Relaxed crystal structures

Ca8Ti7SiO24 (I4/m), relaxed in HSE06:
{"group": "I4/m", "cell": {"a": 7.525, "c": 15.357}, "sites": [["Ca", "16i", 0.2457, 0.2463, 0.377], ["Ti", "2a", 0, 0, 0], ["Ti", "4c", 0, 0.5, 0], ["Ti", "4d", 0, 0.5, 0.25], ["Ti", "4e", 0, 0, 0.2514], ["Si", "2b", 0, 0, 0.5], ["O", "4e", 0, 0, 0.1262], ["O", "4e", 0, 0, 0.3823], ["O", "8g", 0, 0.5, 0.1245], ["O", "8h", 0.0486, 0.2506, 0], ["O", "8h", 0.2616, 0.5442, 0], ["O", "16i", 0.0576, 0.7502, 0.2519]]}

Ca7MgTi8O24 (I-4m2), relaxed in HSE06:
{"group": "I-4m2", "cell": {"a": 7.568, "c": 15.342}, "sites": [["Ca", "2a", 0, 0, 0], ["Ca", "2b", 0, 0, 0.5], ["Ca", "2c", 0, 0.5, 0.25], ["Ca", "4e", 0, 0, 0.2494], ["Ca", "4f", 0, 0.5, 0.5064], ["Mg", "2d", 0, 0.5, 0.75], ["Ti", "16j", 0.2467, 0.2502, 0.1263], ["O", "8g", 0.2363, 0.2363, 0], ["O", "8h", 0.2294, 0.7294, 0.25], ["O", "8i", 0.1871, 0, 0.8748], ["O", "8i", 0.1965, 0, 0.3775], ["O", "8i", 0.3055, 0, 0.6174], ["O", "8i", 0.3142, 0, 0.1433]]}

Ca7PbTi8O24 (I-4m2), relaxed in HSE06:
{"group": "I-4m2", "cell": {"a": 7.61, "c": 15.528}, "sites": [["Ca", "2a", 0, 0, 0], ["Ca", "2b", 0, 0, 0.5], ["Ca", "2c", 0, 0.5, 0.25], ["Ca", "4e", 0, 0, 0.2473], ["Ca", "4f", 0, 0.5, 0.0004], ["Pb", "2d", 0, 0.5, 0.75], ["Ti", "16j", 0.2468, 0.2506, 0.3758], ["O", "8g", 0.2593, 0.2593, 0], ["O", "8h", 0.2428, 0.7428, 0.25], ["O", "8i", 0.1951, 0, 0.3714], ["O", "8i", 0.1979, 0, 0.8785], ["O", "8i", 0.2953, 0, 0.1197], ["O", "8i", 0.3071, 0, 0.6239]]}

Ca7Ti8SnO24 (I-4m2), relaxed in HSE06:
{"group": "I-4m2", "cell": {"a": 7.6, "c": 15.521}, "sites": [["Ca", "2a", 0, 0, 0], ["Ca", "2b", 0, 0, 0.5], ["Ca", "2c", 0, 0.5, 0.25], ["Ca", "4e", 0, 0, 0.2478], ["Ca", "4f", 0, 0.5, 0.5004], ["Ti", "16j", 0.2473, 0.2508, 0.3755], ["Sn", "2d", 0, 0.5, 0.75], ["O", "8g", 0.2557, 0.2557, 0], ["O", "8h", 0.2426, 0.7426, 0.25], ["O", "8i", 0.1943, 0, 0.3726], ["O", "8i", 0.196, 0, 0.8776], ["O", "8i", 0.2991, 0, 0.1222], ["O", "8i", 0.3073, 0, 0.6234]]}

Ca7Ti8SnO24 (Cm), no spin, relaxed in HSE06:
{"group": "Cm", "cell": {"a": 17.261, "b": 7.594, "c": 7.702, "beta": 116.21}, "sites": [["Ca", "2a", 0, 0, 0], ["Ca", "2a", 0, 0, 0.4889], ["Ca", "2a", 0.2372, 0, 0.7254], ["Ca", "2a", 0.2455, 0, 0.2267], ["Ca", "2a", 0.494, 0, 0.4824], ["Ca", "2a", 0.5008, 0, 0.9836], ["Ca", "2a", 0.7506, 0, 0.7476], ["Ti", "4b", 0.1189, 0.251, 0.3579], ["Ti", "4b", 0.1205, 0.2503, 0.8578], ["Ti", "4b", 0.3713, 0.2446, 0.6122], ["Ti", "4b", 0.3714, 0.2484, 0.1086], ["Sn", "2a", 0.7574, 0, 0.2706], ["O", "2a", 0.0914, 0, 0.844], ["O", "2a", 0.1356, 0, 0.3312], ["O", "2a", 0.3419, 0, 0.61], ["O", "2a", 0.3858, 0, 0.0693], ["O", "2a", 0.5911, 0, 0.3449], ["O", "2a", 0.6283, 0, 0.814], ["O", "2a", 0.8468, 0, 0.103], ["O", "2a", 0.8786, 0, 0.5526], ["O", "4b", 0.1058, 0.2691, 0.0843], ["O", "4b", 0.114, 0.2123, 0.5919], ["O", "4b", 0.2385, 0.2065, 0.9606], ["O", "4b", 0.2388, 0.2935, 0.4784], ["O", "4b", 0.3608, 0.2051, 0.3374], ["O", "4b", 0.3705, 0.2943, 0.8469], ["O", "4b", 0.4874, 0.2062, 0.7094], ["O", "4b", 0.489, 0.2935, 0.2307]]}

BaCa7Ti8O24 (I-4m2), relaxed in HSE06:
{"group": "I-4m2", "cell": {"a": 7.635, "c": 15.535}, "sites": [["Ba", "2a", 0, 0, 0], ["Ca", "2b", 0, 0, 0.5], ["Ca", "2c", 0, 0.5, 0.25], ["Ca", "2d", 0, 0.5, 0.75], ["Ca", "4e", 0, 0, 0.2507], ["Ca", "4f", 0, 0.5, 0.0033], ["Ti", "16j", 0.2458, 0.2486, 0.6263], ["O", "8g", 0.2586, 0.2586, 0], ["O", "8h", 0.2642, 0.7642, 0.25], ["O", "8i", 0.1935, 0, 0.3738], ["O", "8i", 0.2111, 0, 0.8666], ["O", "8i", 0.2988, 0, 0.6301], ["O", "8i", 0.3017, 0, 0.1193]]}

SrCa7Ti8O24 (I-4m2), relaxed in HSE06:
{"group": "I-4m2", "cell": {"a": 7.601, "c": 15.512}, "sites": [["Sr", "2a", 0, 0, 0], ["Ca", "2b", 0, 0, 0.5], ["Ca", "2c", 0, 0.5, 0.25], ["Ca", "2d", 0, 0.5, 0.75], ["Ca", "4e", 0, 0, 0.2506], ["Ca", "4f", 0, 0.5, 0.0018], ["Ti", "16j", 0.248, 0.2496, 0.6256], ["O", "8g", 0.2533, 0.2533, 0], ["O", "8h", 0.2578, 0.7578, 0.25], ["O", "8i", 0.1934, 0, 0.3748], ["O", "8i", 0.2019, 0, 0.8708], ["O", "8i", 0.3029, 0, 0.6276], ["O", "8i", 0.304, 0, 0.1217]]}

Ca8Ti7GeO24 (I4/m), relaxed in HSE06:
{"group": "I4/m", "cell": {"a": 7.555, "c": 15.438}, "sites": [["Ca", "16i", 0.2488, 0.2491, 0.3756], ["Ti", "2a", 0, 0, 0], ["Ti", "4c", 0, 0.5, 0], ["Ti", "4d", 0, 0.5, 0.25], ["Ti", "4e", 0, 0, 0.2509], ["Ge", "2b", 0, 0, 0.5], ["O", "4e", 0, 0, 0.1256], ["O", "4e", 0, 0, 0.3776], ["O", "8g", 0, 0.5, 0.1248], ["O", "8h", 0.0524, 0.7497, 0], ["O", "8h", 0.2544, 0.4472, 0], ["O", "16i", 0.0569, 0.2499, 0.2505]]}

Ca8ZrTi7O24 (I4/m), relaxed in HSE06:
{"group": "I4/m", "cell": {"a": 7.631, "c": 15.619}, "sites": [["Ca", "16i", 0.2442, 0.2451, 0.3733], ["Zr", "2a", 0, 0, 0], ["Ti", "2b", 0, 0, 0.5], ["Ti", "4c", 0, 0.5, 0], ["Ti", "4d", 0, 0.5, 0.25], ["Ti", "4e", 0, 0, 0.2507], ["O", "4e", 0, 0, 0.1303], ["O", "4e", 0, 0, 0.3759], ["O", "8g", 0, 0.5, 0.1255], ["O", "8h", 0.0671, 0.2592, 0], ["O", "8h", 0.2508, 0.5601, 0], ["O", "16i", 0.054, 0.7498, 0.2518]]}

Ca8HfTi7O24 (I4/m), relaxed in HSE06:
{"group": "I4/m", "cell": {"a": 7.628, "c": 15.61}, "sites": [["Ca", "16i", 0.2445, 0.2452, 0.3734], ["Hf", "2a", 0, 0, 0], ["Ti", "2b", 0, 0, 0.5], ["Ti", "4c", 0, 0.5, 0], ["Ti", "4d", 0, 0.5, 0.25], ["Ti", "4e", 0, 0, 0.2506], ["O", "4e", 0, 0, 0.13], ["O", "4e", 0, 0, 0.3758], ["O", "8g", 0, 0.5, 0.1255], ["O", "8h", 0.0664, 0.2587, 0], ["O", "8h", 0.2507, 0.5597, 0], ["O", "16i", 0.0541, 0.7499, 0.2516]]}
